Relaxed structures from a DFT study of one Xe atom in porous organosilicate glass (SiCOH) with two methyl groups to three Si (modelled as Si27C18O45H54)

They can include metastable forms, forms that only their symmetry keeps from distorting, and reference structures, such as a clean host or a free molecule. Many lattices were held, and may come from another functional. Learned potentials proposed many of the starting structures, and made any amorphous part.

A cell of the film with one added Xe (18 C, 54 H, 45 O, 27 Si and 1 Xe atoms), relaxed in r2SCAN+rVV10:
145
Lattice="13.2797 -0.2623 0.3669 -0.2554 13.3476 0.0317 0.3638 0.0324 12.6453" pbc="T T T"
Si 6.674 3.293 0.27
O 10.139 1.567 0.404
O 3.404 0.458 0.511
O 8.264 3.408 0.519
O 4.21 6.502 0.635
Si 3.736 8.043 0.735
O 5.052 8.987 0.662
O 6.726 10.988 0.746
Si 12.004 4.666 0.962
Si 12.104 12.342 1.008
Si 7.451 12.382 1.083
O 11.7 8.336 1.164
H 1.373 2.499 1.34
Si 9.544 2.777 1.282
O 6.599 0.111 1.536
O 10.666 3.905 1.48
O 5.972 2.661 1.586
H 12.53 1.319 1.697
H 0.645 5.974 1.702
O 12.038 10.897 1.727
H 2.902 3.271 1.76
Si 3.061 0.86 2.045
C 2.202 2.481 2.053
O 2.95 8.233 2.121
O 0.585 9.362 2.055
C 12.384 0.359 2.202
Si 12.29 9.393 2.231
O 8.54 12.148 2.253
C 13.01 5.208 2.401
Si 5.98 1.294 2.451
H 11.423 0.403 2.725
O 9.118 2.218 2.731
H 0.023 4.618 2.656
O 1.953 13.033 2.799
H 13.182 0.215 2.934
O 4.471 0.945 2.876
H 1.812 2.723 3.047
H 12.44 5.908 3.021
Si 1.882 9.09 2.993
O 2.579 10.516 3.362
O 11.525 9.168 3.638
O 6.847 1.469 3.803
Si 8.603 12.021 3.879
Si 2.079 11.928 3.991
Si 8.446 1.653 4.095
H 6.177 11.754 4.137
H 6.995 10.193 4.188
H 1.006 7.183 4.261
O 9.914 11.167 4.259
O 9.06 0.184 4.439
C 1.433 8.159 4.513
C 7.064 11.235 4.517
O 0.575 11.711 4.565
H 8.826 8.277 4.82
Si 10.693 9.865 4.845
H 11.73 0.021 4.866
H 4.261 12.484 4.981
H 2.312 7.992 5.144
H 0.692 8.715 5.097
H 8.284 3.785 5.27
C 3.225 12.464 5.327
C 8.722 2.806 5.491
H 3.236 0.122 5.647
C 9.539 8.634 5.57
H 7.019 11.254 5.61
H 9.79 2.945 5.679
C 12.148 -0.074 5.868
H 10.094 7.767 5.941
H 12.838 0.762 6.032
O 11.72 10.402 5.99
Si 12.751 11.657 6.105
H 3.154 11.778 6.178
H 8.262 2.426 6.409
H 8.977 9.056 6.408
H 11.328 0.023 6.584
O 0.213 11.836 7.188
H 1.866 1.315 7.417
H 11.761 2.804 7.829
H 10.275 1.845 7.886
H 3.029 3.847 8.043
H 2.97 0.135 8.152
C 2.013 0.649 8.275
H 6.21 0.835 8.254
C 11.011 2.373 8.499
H 4.5 4.709 8.499
Xe 8.979 5.89 8.548
Si 0.362 12.808 8.484
H 7.036 2.365 8.605
H 0.368 4.693 8.608
C 3.476 4.484 8.814
H 2.918 5.424 8.837
H 1.235 8.972 8.923
O 12.491 -0.006 8.989
C 6.782 1.38 9.012
H 10.491 3.192 9.004
H 7.718 0.843 9.198
H 2.085 1.263 9.178
H 2.444 7.7 9.18
H 2.925 9.403 9.195
C 2.134 8.704 9.488
Si 11.74 1.221 9.731
H 6.102 5.976 9.847
O 0.592 11.86 9.782
C 13.335 4.67 9.997
H 12.268 4.914 9.977
H 0.588 5.833 9.953
H 11.546 7.681 10.129
H 4.901 7.221 10.232
H 5.428 9.771 10.239
O 4.416 2.313 10.347
Si 3.456 3.615 10.445
H 6.484 11.191 10.38
O 10.519 0.609 10.62
Si 5.839 1.561 10.578
C 5.717 6.62 10.643
O 12.814 1.954 10.712
H 7.133 9.575 10.685
O 1.951 3.131 10.815
Si 0.374 3.534 10.795
C 6.252 10.211 10.81
H 6.525 7.297 10.936
H 11.632 9.277 10.896
C 11.359 8.228 11.059
O 2.798 12.427 11.076
O 5.488 0.093 11.191
Si 1.3 11.826 11.232
H 10.285 8.189 11.266
Si 1.816 8.794 11.301
O 6.755 2.398 11.626
O 3.999 4.57 11.643
O 0.644 7.76 11.742
O 1.337 10.289 11.723
Si 5.167 5.612 12.084
O 3.172 8.421 12.099
Si 4.018 12.793 12.075
Si 10.328 0.247 12.181
O 0.509 12.696 12.332
O 8.583 12.986 12.422
Si 12.323 7.516 12.451
Si 5.815 10.416 12.587
O 13.215 3.669 12.673
O 6.442 4.798 12.674
O 11.89 5.971 12.709
O 11.172 12.512 12.673
O 4.55 11.431 12.762

A cell of the film with one added Xe (18 C, 54 H, 45 O, 27 Si and 1 Xe atoms), relaxed in r2SCAN+rVV10:
145
Lattice="13.2797 -0.2623 0.3669 -0.2554 13.3476 0.0317 0.3638 0.0324 12.6453" pbc="T T T"
Si 6.665 3.295 0.306
O 3.386 0.483 0.532
O 10.141 1.564 0.451
O 8.26 3.401 0.532
O 4.208 6.52 0.61
O 5.025 9.005 0.646
Si 3.716 8.053 0.707
O 6.697 11.007 0.728
Si 11.998 4.655 0.98
Si 12.068 12.318 1.043
Si 7.41 12.397 1.096
O 11.657 8.316 1.181
Si 9.534 2.78 1.315
H 1.319 2.5 1.383
O 10.66 3.905 1.517
O 6.55 0.111 1.56
O 5.974 2.672 1.631
H 12.511 1.291 1.731
H 0.687 5.916 1.666
H 2.853 3.285 1.762
O 12.017 10.87 1.759
Si 3.033 0.878 2.067
C 2.164 2.493 2.077
O 2.923 8.24 2.089
O 0.534 9.314 2.098
C 12.358 0.333 2.237
Si 12.245 9.361 2.262
O 8.495 12.156 2.266
C 13.031 5.211 2.394
Si 5.953 1.3 2.484
H 0.007 4.639 2.688
H 11.397 0.386 2.759
O 9.086 2.235 2.762
O 1.927 13.044 2.811
O 4.438 0.973 2.905
H 13.153 0.184 2.97
H 12.5 5.967 2.982
Si 1.868 9.081 2.991
H 1.795 2.74 3.077
O 2.542 10.522 3.338
O 11.463 9.135 3.662
O 6.823 1.454 3.838
Si 8.583 12.03 3.89
Si 2.047 11.926 3.991
Si 8.423 1.654 4.123
H 6.929 10.234 4.166
O 9.903 11.179 4.244
H 6.171 11.825 4.229
H 1.137 7.136 4.285
O 9.052 0.189 4.452
C 1.497 8.141 4.526
C 7.048 11.253 4.548
O 0.546 11.705 4.57
H 11.706 0.03 4.881
H 8.795 8.268 4.857
Si 10.649 9.872 4.86
H 4.229 12.473 4.985
H 2.391 8.04 5.148
H 0.724 8.648 5.114
H 8.288 3.781 5.318
C 3.194 12.447 5.332
C 8.698 2.789 5.532
C 9.446 8.709 5.618
H 7.042 11.214 5.641
H 3.202 0.102 5.662
H 9.767 2.898 5.735
C 12.127 -0.07 5.882
H 12.82 0.764 6.046
O 11.687 10.406 5.995
H 9.962 7.895 6.132
Si 12.724 11.657 6.111
H 3.125 11.754 6.177
Xe 11.938 5.525 6.284
H 8.217 2.407 6.437
H 8.818 9.222 6.354
H 11.31 0.026 6.601
O 0.185 11.833 7.196
H 1.829 1.31 7.409
H 11.725 2.76 7.836
H 10.215 1.85 7.962
H 3.022 3.849 8.036
H 2.939 0.141 8.153
C 1.979 0.653 8.273
H 6.255 0.865 8.272
C 10.983 2.373 8.54
H 4.463 4.758 8.499
Si 0.332 12.808 8.49
H 0.349 4.672 8.631
H 7.072 2.389 8.664
C 3.446 4.499 8.809
H 2.857 5.42 8.832
H 1.151 8.955 8.931
O 12.458 -0.009 8.998
H 10.502 3.223 9.035
C 6.805 1.4 9.052
H 2.05 1.274 9.171
H 2.397 7.716 9.164
H 2.834 9.431 9.166
H 7.736 0.86 9.259
C 2.067 8.712 9.477
Si 11.727 1.218 9.761
O 0.565 11.866 9.794
H 6.287 5.943 9.913
C 13.319 4.658 10.018
H 12.251 4.898 9.999
H 0.57 5.827 9.962
H 5.023 7.165 10.153
H 11.466 7.645 10.151
H 5.369 9.768 10.243
O 4.412 2.33 10.329
H 6.398 11.211 10.348
Si 3.451 3.631 10.44
Si 5.825 1.573 10.596
O 10.516 0.609 10.664
O 12.825 1.938 10.723
C 5.817 6.601 10.652
H 7.085 9.611 10.661
O 1.953 3.146 10.839
Si 0.369 3.525 10.816
C 6.194 10.232 10.794
H 11.569 9.248 10.899
H 6.579 7.31 10.989
C 11.3 8.201 11.079
O 2.755 12.458 11.098
O 5.454 0.107 11.198
Si 1.267 11.834 11.247
H 10.231 8.166 11.31
Si 1.783 8.799 11.295
O 4.019 4.59 11.623
O 6.72 2.403 11.667
O 1.324 10.296 11.733
O 0.609 7.774 11.752
Si 5.191 5.62 12.082
O 3.152 8.415 12.067
Si 3.984 12.816 12.09
Si 10.308 0.25 12.222
O 0.46 12.685 12.35
O 8.548 13.024 12.448
Si 12.289 7.505 12.464
Si 5.779 10.439 12.576
O 13.196 3.645 12.693
O 6.438 4.802 12.719
O 11.881 5.952 12.719
O 11.124 12.489 12.722
O 4.513 11.449 12.77

A cell of the film with one added Xe (18 C, 54 H, 45 O, 27 Si and 1 Xe atoms), relaxed in r2SCAN+rVV10:
145
Lattice="12.8993 0.5674 -0.1927 0.5635 13.8189 0.6323 -0.2116 0.6282 13.1266" pbc="T T T"
H 8.138 2.728 0.06
Si 7.599 0.352 0.21
O 0.84 2.919 0.464
H 3.87 0.434 0.624
O 10.187 6.7 0.587
C 7.6 2.098 0.776
O 1.099 12.298 0.807
H 6.588 2.495 0.896
O 7.032 10.671 1.023
O 9.637 13.506 1.046
O 1.998 6.081 1.239
O 0.802 0.62 1.723
H 8.113 2.186 1.74
O 10.989 11.336 1.656
O 7.084 13.266 1.663
H 4.324 11.793 1.839
Si 0.513 2.195 1.863
Xe 6.644 5.822 2.034
O 12.44 6.657 1.97
O 11.866 3.059 2.08
Si 10.814 6.639 2.088
Si 10.645 12.858 2.127
Si 6.744 11.758 2.194
O 12.01 13.707 2.177
H 1 8.826 2.294
Si 0.727 12.944 2.252
Si 1.09 6.408 2.55
O 10.398 5.196 2.741
C 4.985 11.666 2.703
H 10.582 8.98 2.786
O 1.469 2.804 3.029
C 10.182 8.018 3.122
C 1.301 8.145 3.097
H 9.09 8.079 3.084
H 4.767 10.693 3.155
Si 11.198 3.914 3.297
H 2.343 8.356 3.358
O 7.745 11.415 3.436
H 2.395 11.575 3.421
H 4.752 12.443 3.438
H 0.764 10.926 3.612
C 1.351 11.85 3.586
O 9.974 12.845 3.595
H 7.256 2.832 3.693
O 1.548 5.378 3.73
H 0.683 8.358 3.975
H 5.645 2.202 4.079
O 10.175 2.981 4.118
Si 1.141 3.89 4.203
H 10.477 7.874 4.167
O 12.426 4.386 4.271
Si 8.706 12.249 4.45
C 6.624 2.455 4.501
H 12.59 1.179 4.62
H 1.27 12.328 4.565
H 11.877 13.827 4.849
O 7.838 13.497 5.026
H 2.391 0.511 5.13
H 6.478 3.274 5.214
Si 7.392 1.002 5.33
Si 10.386 1.948 5.375
H 9.891 10.32 5.387
O 1.944 3.527 5.54
C 12.24 14.515 5.617
O 8.965 1.242 5.657
C 9.338 11.172 5.794
H 3.908 1.06 5.866
C 2.85 0.861 6.062
H 8.519 10.788 6.41
H 10.012 11.738 6.445
H 12.513 13.941 6.508
O 6.654 0.707 6.748
Si 2.001 2.365 6.692
O 10.776 2.82 6.685
H 12.274 5.512 6.812
O 0.478 2.001 7.12
H 3.359 13.869 7.428
Si 12.049 3.215 7.612
C 12.189 5.04 7.796
H 8.008 3.336 7.895
O 2.758 3.019 7.968
Si 6.591 1.343 8.241
H 11.309 5.457 8.296
O 5.184 2.134 8.394
H 11.916 12.394 8.464
H 8.951 2 8.556
C 7.978 2.498 8.6
H 0.17 4.738 8.582
O 11.811 2.476 9.045
Si 3.825 2.634 9.126
H 10.288 12.357 9.175
C 11.315 12.704 9.325
H 11.308 13.799 9.354
H 7.85 2.906 9.609
H 4.486 4.951 9.551
O 7.182 13.907 9.909
O 3.216 1.402 10.004
C 4.149 4.113 10.17
H 9.477 5.871 10.255
Si 12.037 2.659 10.636
H 3.243 4.427 10.699
O 12.272 10.404 10.752
H 4.928 3.914 10.915
Si 12.02 12.02 10.872
O -0.04 3.491 11.048
H 8.433 7.105 10.976
H 3.574 7.373 11.102
H 7.357 9.182 11.081
H 9.775 3.447 11.185
C 9.114 6.281 11.203
O 0.076 0.908 11.399
H 9.912 1.688 11.356
O 0.543 12.148 11.432
C 10.429 2.64 11.528
O 11.299 8.073 11.523
Si 6.936 13.546 11.454
O 7.03 0.899 11.748
H 8.54 5.503 11.716
H 5.81 9.57 11.843
O 7.628 12.125 11.76
O 5.36 13.436 11.795
Si 12.289 9.286 11.927
O 1.212 5.583 12.029
C 6.873 9.397 12.039
Si 4.016 14.334 11.981
O 10.995 12.243 12.138
O 2.806 13.261 12.142
C 3.542 7.212 12.183
Si 0.117 4.44 12.344
Si 10.51 6.846 12.255
H 4.19 6.364 12.421
O 0.884 8.185 12.371
Si 1.212 13.266 12.382
O 11.576 5.642 12.511
H 10.568 2.747 12.611
H 4.428 2.288 12.737
H 3.952 8.1 12.674
H 6.969 8.517 12.681
C 3.562 1.622 12.816
Si 1.829 6.913 12.753
Si 7.629 10.879 12.806
H 2.666 2.249 12.884
O 9.183 10.585 13.187
O 11.743 10.005 13.294
Si 10.654 11.215 13.354

A cell of the film with one added Xe (18 C, 54 H, 45 O, 27 Si and 1 Xe atoms), relaxed in r2SCAN+rVV10:
145
Lattice="12.8993 0.5674 -0.1927 0.5635 13.8189 0.6323 -0.2116 0.6282 13.1266" pbc="T T T"
H 8.18 2.712 0.022
O 0.84 2.91 0.458
H 3.884 0.467 0.626
O 10.178 6.693 0.575
C 7.631 2.1 0.745
O 1.092 12.299 0.82
Si 8.178 14.166 0.834
H 6.625 2.514 0.86
O 7.034 10.69 1.018
O 9.648 13.497 1.051
O 1.971 6.098 1.245
O 0.812 0.618 1.733
H 8.146 2.19 1.708
O 11.009 11.336 1.66
O 7.092 13.282 1.668
H 4.322 11.814 1.828
Si 0.517 2.193 1.861
O 12.416 6.665 1.979
O 11.867 3.048 2.074
Si 10.791 6.625 2.082
Si 10.652 12.853 2.137
Si 6.743 11.772 2.192
O 12.015 13.707 2.201
H 0.966 8.838 2.311
Si 0.73 12.944 2.268
Si 1.065 6.419 2.557
O 10.385 5.173 2.722
C 4.981 11.687 2.694
H 10.495 8.957 2.799
O 1.468 2.814 3.023
H 9.031 8.008 3.085
C 10.124 7.98 3.124
C 1.27 8.155 3.111
H 4.759 10.716 3.148
Si 11.192 3.9 3.288
H 2.309 8.37 3.377
O 7.736 11.419 3.437
H 2.404 11.575 3.429
H 4.749 12.467 3.427
H 0.774 10.928 3.633
C 1.361 11.851 3.6
O 9.973 12.833 3.601
H 7.253 2.834 3.682
O 1.528 5.388 3.734
H 0.648 8.361 3.989
H 5.644 2.209 4.082
O 10.175 2.963 4.112
Si 1.131 3.895 4.199
H 10.42 7.832 4.169
O 12.416 4.381 4.263
C 6.626 2.462 4.496
Si 8.697 12.25 4.453
H 12.582 1.161 4.613
H 1.288 12.332 4.578
H 11.871 13.801 4.87
O 7.832 13.503 5.022
H 2.394 0.523 5.103
H 6.486 3.283 5.207
Si 7.388 1.007 5.327
Si 10.384 1.937 5.375
H 9.871 10.323 5.408
O 1.934 3.532 5.537
C 12.237 14.5 5.625
O 8.961 1.236 5.66
H 3.907 1.07 5.848
C 9.317 11.178 5.807
C 2.849 0.865 6.039
H 8.493 10.799 6.42
H 9.988 11.746 6.459
H 12.52 13.94 6.522
O 6.644 0.715 6.742
Si 1.996 2.362 6.68
O 10.773 2.814 6.682
H 12.266 5.506 6.792
O 0.473 1.992 7.107
H 3.36 13.864 7.397
Si 12.049 3.211 7.603
C 12.187 5.037 7.778
H 8.005 3.33 7.909
O 2.751 3.01 7.961
Si 6.583 1.34 8.241
H 11.307 5.453 8.28
O 5.181 2.138 8.397
H 11.962 12.42 8.471
H 8.947 1.988 8.557
C 7.976 2.487 8.607
H 0.17 4.741 8.559
O 11.818 2.479 9.04
Si 3.818 2.635 9.122
H 10.324 12.368 9.157
C 11.346 12.721 9.325
H 11.333 13.816 9.361
H 4.463 4.958 9.534
H 7.851 2.888 9.62
Xe 3.457 10.646 9.684
O 7.166 13.897 9.901
O 3.214 1.404 10.005
C 4.132 4.122 10.159
H 9.507 5.865 10.237
Si 12.035 2.666 10.632
H 3.225 4.432 10.687
O 12.278 10.41 10.745
H 4.913 3.932 10.903
H 8.459 7.106 10.937
Si 12.034 12.027 10.874
O -0.035 3.494 11.043
H 3.614 7.319 11.133
H 7.36 9.139 11.122
H 9.774 3.466 11.173
C 9.132 6.28 11.178
H 9.904 1.707 11.349
O 0.058 0.907 11.406
O 0.56 12.145 11.447
Si 6.931 13.529 11.447
C 10.424 2.658 11.519
O 11.302 8.077 11.518
H 8.544 5.507 11.683
O 7.603 12.094 11.733
O 5.356 13.442 11.803
Si 12.293 9.29 11.918
H 5.823 9.503 11.911
O 1.221 5.582 12.036
Si 4.019 14.35 11.99
C 6.893 9.36 12.087
O 11.006 12.25 12.137
Si 10.514 6.846 12.245
C 3.551 7.209 12.219
O 2.804 13.286 12.17
Si 0.122 4.44 12.342
O 0.89 8.188 12.353
Si 1.21 13.274 12.398
O 7.612 14.687 12.373
O 11.584 5.647 12.51
H 4.201 6.381 12.518
H 10.563 2.768 12.601
H 4.452 2.306 12.73
H 3.935 8.126 12.676
H 7.026 8.495 12.743
C 3.58 1.65 12.815
Si 1.826 6.917 12.759
Si 7.631 10.873 12.81
H 2.69 2.285 12.88
O 9.189 10.605 13.191
O 11.749 10.008 13.287
Si 10.665 11.222 13.354

A cell of the film with one added Xe (18 C, 54 H, 45 O, 27 Si and 1 Xe atoms), relaxed in r2SCAN+rVV10:
145
Lattice="12.8993 0.5674 -0.1927 0.5635 13.8189 0.6323 -0.2116 0.6282 13.1266" pbc="T T T"
H 8.177 2.719 0.041
Si 7.608 0.356 0.212
O 0.844 2.91 0.458
H 3.874 0.443 0.626
O 10.185 6.697 0.587
C 7.627 2.107 0.762
O 1.086 12.309 0.804
H 6.621 2.521 0.876
O 7.022 10.695 1.012
O 9.641 13.501 1.055
O 1.986 6.108 1.252
O 0.81 0.617 1.732
H 8.14 2.194 1.725
O 11.003 11.34 1.666
O 7.085 13.286 1.673
H 4.319 11.81 1.842
Si 0.519 2.192 1.861
O 12.429 6.659 1.979
O 11.87 3.053 2.074
Si 10.804 6.628 2.092
Si 10.648 12.859 2.139
Si 6.741 11.774 2.192
O 12.011 13.712 2.193
H 0.938 8.839 2.341
Si 0.726 12.945 2.257
Si 1.075 6.418 2.564
O 10.392 5.178 2.733
C 4.982 11.684 2.704
H 10.521 8.964 2.801
O 1.472 2.81 3.024
H 9.064 8.016 3.127
C 10.158 7.989 3.141
C 1.271 8.152 3.126
H 4.765 10.712 3.158
Si 11.198 3.902 3.292
H 2.314 8.38 3.365
O 7.743 11.416 3.427
H 2.396 11.564 3.411
H 4.751 12.462 3.439
H 0.764 10.919 3.612
C 1.353 11.842 3.582
O 9.972 12.842 3.604
H 7.244 2.826 3.684
O 1.539 5.383 3.736
H 0.67 8.34 4.022
H 5.638 2.187 4.077
O 10.179 2.963 4.112
Si 1.138 3.891 4.201
H 10.478 7.848 4.179
O 12.423 4.379 4.268
C 6.617 2.446 4.494
Si 8.701 12.242 4.451
H 12.585 1.158 4.612
H 1.28 12.318 4.563
H 11.875 13.798 4.864
O 7.829 13.485 5.032
H 2.389 0.514 5.114
H 6.468 3.263 5.208
Si 7.387 0.996 5.328
Si 10.385 1.932 5.371
H 9.874 10.301 5.364
O 1.94 3.525 5.538
C 12.239 14.496 5.621
O 8.961 1.231 5.651
C 9.327 11.151 5.785
H 3.905 1.06 5.854
C 2.847 0.858 6.048
H 8.509 10.762 6.399
H 10.009 11.702 6.441
H 12.52 13.935 6.517
O 6.65 0.71 6.748
Si 1.997 2.358 6.685
O 10.772 2.803 6.683
H 12.248 5.494 6.765
O 0.473 1.991 7.11
Xe 12.511 9.053 7.285
H 3.357 13.861 7.409
Si 12.046 3.211 7.6
C 12.18 5.039 7.757
H 7.999 3.341 7.891
O 2.75 3.007 7.966
Si 6.588 1.347 8.241
H 11.304 5.461 8.262
O 5.181 2.138 8.394
H 0.167 4.755 8.525
H 11.903 12.392 8.466
H 8.948 2.01 8.551
C 7.974 2.504 8.597
O 11.815 2.491 9.043
Si 3.819 2.631 9.124
H 10.278 12.358 9.183
C 11.306 12.707 9.328
H 11.299 13.803 9.35
H 4.47 4.953 9.539
H 7.847 2.914 9.606
O 7.179 13.911 9.909
O 3.218 1.399 10.006
C 4.135 4.117 10.162
H 9.503 5.858 10.255
Si 12.047 2.673 10.632
H 3.226 4.431 10.686
O 12.271 10.414 10.755
H 4.912 3.926 10.91
Si 12.018 12.03 10.875
O -0.032 3.507 11.042
H 8.456 7.102 10.952
H 3.601 7.356 11.129
H 7.377 9.152 11.116
H 9.783 3.453 11.187
C 9.131 6.278 11.195
O 0.089 0.923 11.392
H 9.929 1.695 11.362
O 0.54 12.162 11.429
C 10.442 2.65 11.53
O 11.3 8.079 11.525
Si 6.938 13.541 11.453
O 7.04 0.886 11.75
H 8.546 5.506 11.706
O 7.623 12.113 11.743
O 5.363 13.436 11.799
Si 12.289 9.294 11.927
H 5.824 9.547 11.86
O 1.223 5.59 12.046
Si 4.019 14.334 11.984
C 6.886 9.384 12.066
O 10.997 12.251 12.145
C 3.549 7.225 12.213
O 2.807 13.264 12.152
Si 0.125 4.445 12.347
Si 10.516 6.848 12.256
O 0.886 8.194 12.363
Si 1.212 13.277 12.382
O 11.587 5.65 12.518
H 4.198 6.388 12.487
H 10.583 2.761 12.612
H 4.439 2.288 12.735
H 3.942 8.129 12.686
H 6.983 8.517 12.726
C 3.569 1.628 12.816
Si 1.829 6.927 12.765
Si 7.63 10.884 12.809
H 2.676 2.259 12.881
O 9.182 10.602 13.201
O 11.742 10.009 13.296
Si 10.658 11.223 13.362

A cell of the film with one added Xe (18 C, 54 H, 45 O, 27 Si and 1 Xe atoms), relaxed in r2SCAN+rVV10:
145
Lattice="12.8993 0.5674 -0.1927 0.5635 13.8189 0.6323 -0.2116 0.6282 13.1266" pbc="T T T"
H 8.175 2.715 0.048
Si 7.607 0.349 0.214
O 0.841 2.922 0.462
H 3.868 0.432 0.621
O 10.175 6.687 0.58
C 7.623 2.1 0.766
O 1.099 12.3 0.812
H 6.617 2.514 0.88
O 7.019 10.685 1.026
O 9.643 13.498 1.055
O 1.992 6.104 1.233
O 0.807 0.624 1.725
H 8.136 2.185 1.731
O 11.005 11.336 1.667
O 7.088 13.276 1.676
H 4.321 11.794 1.85
Si 0.517 2.199 1.862
O 12.431 6.652 1.957
O 11.869 3.06 2.078
Si 10.805 6.631 2.08
Si 10.652 12.856 2.138
Si 6.742 11.768 2.203
O 12.015 13.71 2.189
H 0.959 8.834 2.294
Si 0.731 12.948 2.258
Si 1.077 6.417 2.543
Xe 5.548 7.389 2.592
O 10.392 5.189 2.738
C 4.982 11.687 2.717
H 10.549 8.974 2.772
O 1.472 2.811 3.026
C 10.166 8.007 3.113
H 9.073 8.052 3.08
C 1.262 8.155 3.099
H 4.764 10.726 3.192
Si 11.199 3.913 3.296
H 2.297 8.382 3.374
O 7.745 11.414 3.439
H 2.404 11.58 3.423
H 4.75 12.483 3.433
H 0.774 10.93 3.618
C 1.36 11.854 3.59
O 9.979 12.839 3.605
H 7.249 2.843 3.7
O 1.542 5.387 3.721
H 0.629 8.355 3.969
H 5.643 2.202 4.091
O 10.181 2.976 4.118
Si 1.142 3.899 4.198
H 10.466 7.87 4.157
O 12.427 4.391 4.268
C 6.623 2.457 4.509
Si 8.706 12.247 4.455
H 12.593 1.173 4.623
H 1.28 12.333 4.57
H 11.88 13.818 4.862
O 7.84 13.499 5.027
H 2.393 0.527 5.106
H 6.476 3.27 5.229
Si 7.395 1.003 5.332
Si 10.39 1.947 5.378
H 9.883 10.317 5.397
O 1.946 3.539 5.536
C 12.244 14.511 5.624
O 8.968 1.242 5.66
H 3.912 1.069 5.845
C 9.331 11.17 5.803
C 2.853 0.869 6.039
H 8.51 10.789 6.417
H 10.005 11.735 6.455
H 12.519 13.943 6.519
O 6.658 0.704 6.75
Si 2.006 2.37 6.681
O 10.781 2.822 6.686
H 12.285 5.513 6.815
O 0.484 2.002 7.11
H 3.361 13.872 7.399
Si 12.057 3.214 7.609
C 12.201 5.038 7.798
H 8.01 3.329 7.9
O 2.764 3.014 7.961
Si 6.594 1.336 8.245
H 11.323 5.456 8.301
O 5.187 2.125 8.399
H 11.905 12.408 8.472
H 8.953 1.994 8.561
C 7.981 2.492 8.605
H 0.184 4.733 8.583
O 11.824 2.473 9.042
Si 3.825 2.627 9.124
H 10.278 12.371 9.184
C 11.306 12.717 9.334
H 11.301 13.812 9.364
H 4.484 4.944 9.546
H 7.853 2.9 9.615
O 7.186 13.898 9.911
O 3.212 1.396 10
C 4.147 4.108 10.167
H 9.482 5.859 10.245
Si 12.043 2.659 10.633
H 3.241 4.422 10.695
O 12.254 10.409 10.749
H 4.926 3.91 10.912
Si 12.011 12.026 10.877
O -0.034 3.49 11.046
H 8.437 7.099 10.954
H 3.562 7.322 11.077
H 7.365 9.162 11.113
H 9.781 3.449 11.177
C 9.114 6.274 11.189
O 0.079 0.907 11.401
H 9.916 1.69 11.352
O 0.537 12.146 11.439
C 10.433 2.642 11.523
O 11.287 8.075 11.521
Si 6.937 13.534 11.455
H 8.533 5.5 11.7
O 7.617 12.105 11.755
O 5.36 13.434 11.793
Si 12.276 9.289 11.921
H 5.819 9.526 11.888
O 1.208 5.588 12.028
Si 4.014 14.33 11.978
C 6.886 9.375 12.074
O 10.989 12.247 12.146
O 2.805 13.256 12.142
Si 10.503 6.841 12.247
C 3.531 7.226 12.166
Si 0.117 4.442 12.341
O 0.874 8.191 12.356
Si 1.211 13.264 12.385
O 7.601 14.699 12.384
O 11.574 5.641 12.504
H 4.199 6.409 12.456
H 10.572 2.752 12.605
H 3.917 8.152 12.602
H 4.431 2.282 12.733
Si 1.821 6.924 12.746
H 7.007 8.501 12.721
C 3.562 1.62 12.812
Si 7.626 10.876 12.821
H 2.669 2.25 12.879
O 9.178 10.597 13.211
O 11.737 10.004 13.293
Si 10.655 11.219 13.363
